Relaxed surfaces of YSb2O4Cl (P4212)

Miller indices refer to the conventional cell with roughly a = 7.7 Å, c = 8.9 Å. A slab's termination, or an adsorbate's site, needn't be the most stable one. Unless it was free, the lattice is the bulk crystal's, which may come from another functional.

A (001) slab (8 Cl, 32 O, 16 Sb and 8 Y atoms), relaxed in r2SCAN:
64
Lattice="7.7574 0 0 0 7.7574 0 0 0 33.0934" pbc="T T F"
Cl 3.879 0 7.937
Cl 3.879 3.879 8.076
Sb 5.408 2.05 9.521
Sb 2.35 5.707 9.521
Sb 1.871 1.481 9.595
Sb 5.886 6.276 9.595
O 5.814 0.305 10.61
O 3.589 1.899 10.558
O 4.168 5.859 10.558
O 1.943 7.453 10.61
O 5.792 3.365 10.911
O 1.965 4.392 10.911
O 0.558 1.925 10.97
O 7.199 5.832 10.97
Y 0 3.879 11.96
Y 0 0 12.121
Y 3.879 3.879 12.07
Y 3.879 0 12.242
O 4.374 1.968 13.242
O 3.383 5.79 13.242
O 1.923 0.484 13.292
O 5.834 7.273 13.292
O 7.479 1.958 13.608
O 1.923 3.6 13.591
O 5.834 4.157 13.591
O 0.278 5.8 13.608
Sb 1.548 1.862 14.624
Sb 5.728 2.333 14.602
Sb 2.029 5.424 14.602
Sb 6.209 5.896 14.624
Cl 0 0 16.508
Cl 0 3.879 16.487
Cl 3.879 0 16.606
Cl 3.879 3.879 16.585
Sb 1.85 1.545 18.492
Sb 5.427 2.017 18.469
Sb 2.33 5.74 18.469
Sb 5.908 6.212 18.492
O 5.802 0.278 19.502
O 3.6 1.921 19.486
O 4.157 5.836 19.486
O 1.956 7.479 19.502
O 5.802 3.394 19.801
O 1.956 4.363 19.801
O 0.496 1.911 19.851
O 7.262 5.846 19.851
Y 0 3.879 20.851
Y 0 0 21.023
Y 3.879 3.879 20.972
Y 3.879 0 21.133
O 4.437 1.953 22.123
O 3.321 5.804 22.123
O 1.913 0.513 22.182
O 5.844 7.244 22.182
O 7.468 1.98 22.536
O 1.936 3.574 22.483
O 5.822 4.183 22.483
O 0.29 5.777 22.536
Sb 5.75 2.397 23.499
Sb 2.007 5.36 23.499
Sb 1.529 1.829 23.572
Sb 6.228 5.929 23.572
Cl 0 0 25.018
Cl 0 3.879 25.156
